Relaxed structures: P63/mmc Na3Sb(10-11) on Fm-3m RbI(100)

2 cells of Na3Sb(10-11) on 4 of RbI(100), with [1-210] along [011]; the film is strained by −1.3% and −2.4% in the plane and +1.3% along its normal. The learned potential PET-MAD placed the film on the substrate, for up to three pairs of terminations. DFT then relaxed up to 6 Å on each side of the interface, with the rest of the substrate held and the rest of the film rigid, and the same atoms of each slab alone.

The interface (20 I, 72 Na, 20 Rb and 24 Sb atoms), relaxed in r2SCAN+rVV10:
136
Lattice="5.1726 0 0 0 20.6904 0 0 0 56" pbc="T T F"
I 2.586 2.59 7.534
I 2.586 7.763 7.534
I 2.586 12.936 7.534
I 2.586 18.108 7.534
Rb 0.001 0.005 7.559
Rb 0.001 5.177 7.559
Rb 0.001 10.35 7.559
Rb 0.001 15.522 7.559
I 5.168 0.002 11.204
Rb 2.597 2.596 11.197
I 5.168 5.175 11.204
Rb 2.597 7.769 11.197
I 5.168 10.347 11.204
Rb 2.597 12.942 11.197
I 5.168 15.52 11.204
Rb 2.597 18.114 11.197
Rb 0 0 14.862
I 2.586 2.586 14.862
Rb 0 5.173 14.862
I 2.586 7.759 14.862
Rb 0 10.345 14.862
I 2.586 12.931 14.862
Rb 0 15.518 14.862
I 2.586 18.104 14.862
I 0.021 5.222 18.434
I 0.051 15.571 18.426
Rb 2.607 2.617 18.516
Rb 2.612 7.833 18.534
Rb 2.636 12.953 18.489
Rb 2.633 18.178 18.529
I 0.033 0.053 18.617
I 0.04 10.393 18.618
Rb 5.011 5.316 21.946
Rb 0.315 15.636 21.929
I 2.871 13.171 22.11
I 2.447 2.845 22.184
I 2.525 7.749 22.23
I 2.8 18.088 22.226
Rb 0.004 0.111 22.435
Rb 0.149 10.475 22.466
Na 3.874 2.846 24.995
Na 1.702 5.933 24.966
Na 1.671 13.207 24.999
Na 3.802 16.361 24.999
Na 3.961 8.599 25.41
Na 1.546 18.959 25.388
Sb 4.114 -0.002 26.005
Sb 1.4 10.354 26.001
Sb 4.233 5.568 26.557
Sb 1.273 15.918 26.565
Na 1.513 0.878 27.241
Na 4.002 11.231 27.238
Na 1.384 7.772 27.578
Na 4.141 18.127 27.606
Na 4.128 2.795 28.172
Na 1.382 13.137 28.173
Na 1.546 4.778 28.486
Na 3.964 15.117 28.476
Na 4.057 0.046 29.41
Na 1.456 10.387 29.402
Na 4.059 6.764 29.475
Na 1.458 17.096 29.484
Sb 1.462 2.082 30.106
Sb 4.048 12.427 30.106
Sb 1.465 7.61 30.845
Sb 4.051 17.956 30.845
Na 4.048 2.747 31.52
Na 4.051 9.649 31.521
Na 1.462 13.093 31.52
Na 1.465 19.994 31.521
Na 1.464 4.804 32.218
Na 4.05 15.149 32.218
Na 4.049 6.87 32.914
Na 1.463 17.215 32.914
Na 1.461 2.024 33.61
Na 1.465 8.922 33.613
Na 4.048 12.369 33.61
Na 4.051 19.267 33.613
Sb 4.048 4.063 34.286
Sb 1.462 14.408 34.286
Sb 4.051 9.592 35.025
Sb 1.465 19.937 35.025
Na 4.051 1.285 35.7
Na 1.462 4.729 35.699
Na 1.465 11.63 35.7
Na 4.048 15.074 35.699
Na 4.05 6.785 36.397
Na 1.464 17.13 36.397
Na 1.463 8.851 37.094
Na 4.049 19.196 37.094
Na 1.465 0.558 37.793
Na 4.048 4.005 37.79
Na 4.051 10.903 37.793
Na 1.461 14.351 37.79
Sb 1.462 6.044 38.466
Sb 4.048 16.389 38.466
Sb 4.051 1.228 39.205
Sb 1.465 11.573 39.205
Na 1.465 3.266 39.88
Na 4.048 6.71 39.879
Na 4.051 13.611 39.88
Na 1.462 17.055 39.879
Na 1.464 8.766 40.577
Na 4.05 19.111 40.577
Na 1.463 0.487 41.274
Na 4.049 10.832 41.274
Na 4.051 2.539 41.973
Na 1.461 5.987 41.969
Na 1.465 12.884 41.973
Na 4.048 16.332 41.969
Sb 4.048 8.025 42.646
Sb 1.462 18.37 42.646
Sb 1.465 3.209 43.385
Sb 4.051 13.554 43.385
Na 4.057 5.248 44.077
Na 1.462 8.687 44.073
Na 1.471 15.593 44.077
Na 4.048 19.032 44.073
Na 1.465 0.441 44.849
Na 4.051 10.786 44.849
Na 4.053 2.477 45.298
Na 1.466 12.823 45.298
Na 4.045 7.876 45.943
Na 1.458 18.221 45.943
Na 1.469 4.377 46.24
Na 4.055 14.722 46.24
Sb 1.466 10.05 46.924
Sb 4.052 20.395 46.924
Sb 4.056 5.295 47.46
Sb 1.47 15.64 47.46
Na 1.469 6.855 48.211
Na 4.055 17.2 48.211
Na 4.049 9.774 48.437
Na 1.463 20.119 48.437
Na 4.059 2.502 48.494
Na 1.472 12.848 48.494

The strained slab of P63/mmc Na3Sb(10-11) alone (72 Na and 24 Sb atoms), relaxed in r2SCAN+rVV10:
96
Lattice="5.1726 0 0 0 20.6904 0 0 0 38.4" pbc="T T F"
Na 4.055 2.815 7.447
Na 1.484 13.158 7.447
Na 1.467 5.896 7.508
Na 4.056 16.247 7.515
Na 4.051 8.793 7.76
Na 1.472 19.132 7.754
Sb 4.057 0.016 8.482
Sb 1.465 10.363 8.488
Sb 4.054 5.597 9.025
Sb 1.472 15.939 9.028
Na 1.471 0.903 9.719
Na 4.053 11.258 9.719
Na 1.482 7.789 10.037
Na 4.056 18.148 10.047
Na 4.054 2.8 10.643
Na 1.462 13.142 10.643
Na 1.464 4.819 11.013
Na 4.052 15.169 11.009
Na 4.061 0.067 11.888
Na 4.059 6.812 11.947
Na 1.473 10.406 11.893
Na 1.47 17.164 11.944
Sb 1.467 2.108 12.565
Sb 4.053 12.453 12.565
Sb 1.47 7.637 13.304
Sb 4.056 17.982 13.304
Na 4.053 2.774 13.978
Na 4.056 9.675 13.979
Na 1.467 13.119 13.978
Na 1.469 20.021 13.979
Na 1.469 4.83 14.676
Na 4.055 15.176 14.676
Na 4.054 6.896 15.373
Na 1.468 17.241 15.373
Na 1.466 2.051 16.068
Na 1.47 8.948 16.072
Na 4.052 12.396 16.068
Na 4.056 19.294 16.072
Sb 4.053 4.089 16.745
Sb 1.467 14.435 16.745
Sb 4.056 9.618 17.484
Sb 1.47 19.963 17.484
Na 4.056 1.312 18.159
Na 1.467 4.755 18.158
Na 1.469 11.657 18.159
Na 4.053 15.101 18.158
Na 4.055 6.812 18.856
Na 1.469 17.157 18.856
Na 1.468 8.877 19.553
Na 4.054 19.223 19.553
Na 4.052 4.032 20.248
Na 1.466 14.377 20.248
Na 1.47 0.585 20.252
Na 4.056 10.93 20.252
Sb 1.467 6.071 20.925
Sb 4.053 16.416 20.925
Sb 4.056 1.254 21.664
Sb 1.47 11.6 21.664
Na 1.469 3.293 22.339
Na 4.053 6.737 22.338
Na 4.056 13.638 22.339
Na 1.467 17.082 22.338
Na 1.469 8.793 23.036
Na 4.055 19.138 23.036
Na 1.468 0.514 23.733
Na 4.054 10.859 23.733
Na 4.056 2.566 24.432
Na 1.466 6.013 24.428
Na 1.47 12.911 24.432
Na 4.052 16.358 24.428
Sb 4.053 8.052 25.105
Sb 1.467 18.397 25.105
Sb 1.47 3.236 25.844
Sb 4.056 13.581 25.844
Na 4.062 5.274 26.535
Na 1.467 8.714 26.532
Na 1.476 15.62 26.535
Na 4.053 19.059 26.532
Na 1.47 0.467 27.307
Na 4.056 10.812 27.307
Na 4.057 2.504 27.757
Na 1.471 12.849 27.757
Na 4.05 7.903 28.402
Na 1.463 18.248 28.402
Na 1.473 4.404 28.699
Na 4.06 14.749 28.699
Sb 1.471 10.077 29.383
Sb 4.057 20.422 29.383
Sb 4.061 5.322 29.919
Sb 1.475 15.667 29.919
Na 1.473 6.881 30.669
Na 4.06 17.227 30.669
Na 4.054 9.8 30.896
Na 1.468 20.146 30.896
Na 4.063 2.529 30.953
Na 1.477 12.874 30.953

The interface (20 I, 72 Na, 20 Rb and 24 Sb atoms), relaxed in r2SCAN+rVV10:
136
Lattice="5.1726 0 0 0 20.6904 0 0 0 56" pbc="T T F"
I 2.586 2.59 7.446
I 2.586 7.763 7.446
I 2.586 12.936 7.446
I 2.586 18.108 7.446
Rb 0.001 0.005 7.47
Rb 0.001 5.177 7.47
Rb 0.001 10.35 7.47
Rb 0.001 15.522 7.47
I 5.168 0.002 11.117
Rb 2.597 2.596 11.109
I 5.168 5.175 11.117
Rb 2.597 7.769 11.109
I 5.168 10.347 11.117
Rb 2.597 12.942 11.109
I 5.168 15.52 11.117
Rb 2.597 18.114 11.109
Rb 0 0 14.774
I 2.586 2.586 14.774
Rb 0 5.173 14.774
I 2.586 7.759 14.774
Rb 0 10.345 14.774
I 2.586 12.931 14.774
Rb 0 15.518 14.774
I 2.586 18.104 14.774
Rb 2.531 2.569 18.383
I 5.121 5.158 18.428
Rb 2.564 7.747 18.447
Rb 2.62 12.915 18.385
I 0.03 15.503 18.428
Rb 2.587 18.091 18.447
I 0.013 10.332 18.472
I 5.138 20.676 18.471
I 2.135 2.652 21.988
I 2.992 12.999 21.994
Rb 4.737 5.08 22.057
I 2.362 7.595 22.126
Rb 0.389 15.426 22.058
I 2.765 17.94 22.126
Rb 4.765 0.115 22.175
Rb 0.363 10.462 22.178
Na 1.504 5.985 24.89
Na 3.616 16.322 24.89
Na 1.585 1.999 25.017
Na 3.542 12.345 25.024
Na 3.701 8.648 25.081
Na 1.423 18.991 25.08
Sb 4.04 0.215 25.842
Sb 1.083 10.559 25.846
Sb 4.036 5.785 26.452
Sb 1.085 16.129 26.453
Na 1.169 7.915 27.436
Na 3.956 18.262 27.434
Na 1.395 0.261 27.617
Na 4.033 2.869 27.608
Na 3.727 10.602 27.62
Na 1.094 13.214 27.616
Na 1.386 4.895 28.309
Na 3.736 15.242 28.311
Na 3.869 6.824 29.38
Na 1.254 17.173 29.379
Na 3.905 0.334 29.468
Na 1.215 10.677 29.465
Sb 1.265 2.265 29.966
Sb 3.852 12.61 29.966
Sb 1.268 7.794 30.705
Sb 3.855 18.139 30.705
Na 3.852 2.931 31.379
Na 3.854 9.832 31.381
Na 1.266 13.276 31.379
Na 1.268 20.178 31.381
Na 1.268 4.987 32.078
Na 3.854 15.332 32.078
Na 3.853 7.053 32.775
Na 1.267 17.398 32.775
Na 1.265 2.208 33.47
Na 1.268 9.105 33.473
Na 3.851 12.553 33.47
Na 3.855 19.451 33.473
Sb 3.852 4.246 34.146
Sb 1.265 14.591 34.146
Sb 3.855 9.775 34.885
Sb 1.268 20.12 34.885
Na 3.854 1.468 35.56
Na 1.266 4.912 35.559
Na 1.268 11.814 35.56
Na 3.852 15.257 35.559
Na 3.854 6.968 36.257
Na 1.268 17.314 36.257
Na 1.267 9.034 36.954
Na 3.853 19.38 36.954
Na 3.851 4.189 37.65
Na 1.265 14.534 37.65
Na 1.268 0.742 37.653
Na 3.855 11.087 37.653
Sb 1.265 6.228 38.326
Sb 3.852 16.573 38.326
Sb 3.855 1.411 39.065
Sb 1.268 11.757 39.065
Na 1.268 3.45 39.74
Na 3.852 6.894 39.739
Na 3.854 13.795 39.74
Na 1.266 17.239 39.739
Na 1.268 8.95 40.437
Na 3.854 19.295 40.437
Na 1.267 0.67 41.134
Na 3.853 11.016 41.134
Na 3.855 2.723 41.833
Na 1.265 6.17 41.829
Na 1.268 13.068 41.833
Na 3.851 16.515 41.829
Sb 3.852 8.209 42.506
Sb 1.265 18.554 42.506
Sb 1.268 3.393 43.245
Sb 3.855 13.738 43.245
Na 3.855 5.32 43.741
Na 1.269 15.665 43.741
Na 1.266 9.121 43.793
Na 3.852 19.466 43.793
Na 1.268 0.716 44.758
Na 3.854 11.061 44.758
Na 1.271 5.304 45.646
Na 3.857 15.649 45.646
Na 3.857 2.79 45.687
Na 1.27 13.135 45.687
Na 3.855 8.116 45.814
Na 1.268 18.461 45.814
Sb 1.268 10.177 46.676
Sb 3.854 20.522 46.676
Sb 3.856 5.483 47.465
Sb 1.27 15.829 47.465
Na 1.273 7.431 48.112
Na 3.859 17.776 48.112
Na 1.269 0.06 48.181
Na 3.855 10.406 48.181
Na 1.27 4.137 48.554
Na 3.856 14.482 48.554

The strained slab of P63/mmc Na3Sb(10-11) alone (72 Na and 24 Sb atoms), relaxed in r2SCAN+rVV10:
96
Lattice="5.1726 0 0 0 20.6904 0 0 0 38.4" pbc="T T F"
Na 1.266 1.561 7.249
Na 3.866 11.907 7.253
Na 1.268 5.622 7.625
Na 3.843 15.97 7.617
Na 3.856 8.611 7.695
Na 1.27 18.955 7.696
Sb 3.85 0.218 8.344
Sb 1.275 10.562 8.344
Sb 3.853 5.859 9.133
Sb 1.261 16.204 9.124
Na 1.265 7.91 9.981
Na 3.854 18.252 9.98
Na 3.857 2.894 10.12
Na 1.276 13.239 10.107
Na 1.266 0.39 10.151
Na 3.861 10.729 10.159
Na 1.27 4.976 11.071
Na 3.854 15.308 11.054
Na 3.854 6.915 12.005
Na 1.266 17.243 12.008
Na 3.851 0.359 12.06
Na 1.269 10.709 12.07
Sb 1.264 2.289 12.563
Sb 3.85 12.634 12.563
Sb 1.267 7.818 13.302
Sb 3.853 18.163 13.302
Na 3.851 2.955 13.976
Na 3.853 9.856 13.978
Na 1.264 13.3 13.976
Na 1.267 20.202 13.978
Na 1.266 5.011 14.674
Na 3.852 15.357 14.674
Na 3.852 7.077 15.371
Na 1.265 17.422 15.371
Na 1.263 2.232 16.067
Na 1.267 9.13 16.07
Na 3.85 12.577 16.067
Na 3.853 19.475 16.07
Sb 3.85 4.27 16.743
Sb 1.264 14.616 16.743
Sb 3.853 9.799 17.482
Sb 1.267 20.145 17.482
Na 3.853 1.493 18.157
Na 1.264 4.936 18.156
Na 1.267 11.838 18.157
Na 3.851 15.282 18.156
Na 3.852 6.993 18.854
Na 1.266 17.338 18.854
Na 1.265 9.059 19.551
Na 3.852 19.404 19.551
Na 3.85 4.213 20.247
Na 1.263 14.558 20.247
Na 1.267 0.766 20.25
Na 3.853 11.111 20.25
Sb 1.264 6.252 20.923
Sb 3.85 16.597 20.923
Sb 3.853 1.435 21.662
Sb 1.267 11.781 21.662
Na 1.267 3.474 22.337
Na 3.851 6.918 22.336
Na 3.853 13.819 22.337
Na 1.264 17.263 22.336
Na 1.266 8.974 23.034
Na 3.852 19.319 23.034
Na 1.265 0.695 23.731
Na 3.852 11.04 23.731
Na 3.853 2.747 24.43
Na 1.263 6.194 24.426
Na 1.267 13.092 24.43
Na 3.85 16.54 24.426
Sb 3.85 8.233 25.103
Sb 1.264 18.578 25.103
Sb 1.267 3.417 25.842
Sb 3.853 13.762 25.842
Na 3.854 5.344 26.338
Na 1.268 15.69 26.338
Na 1.264 9.145 26.39
Na 3.85 19.49 26.39
Na 1.267 0.74 27.355
Na 3.853 11.085 27.355
Na 1.27 5.328 28.243
Na 3.856 15.673 28.243
Na 3.855 2.814 28.284
Na 1.269 13.159 28.284
Na 3.853 8.14 28.411
Na 1.267 18.485 28.411
Sb 1.266 10.201 29.273
Sb 3.852 20.547 29.273
Sb 3.855 5.507 30.062
Sb 1.269 15.853 30.062
Na 1.271 7.455 30.709
Na 3.858 17.8 30.709
Na 1.267 0.085 30.778
Na 3.853 10.43 30.778
Na 1.268 4.161 31.151
Na 3.855 14.506 31.151
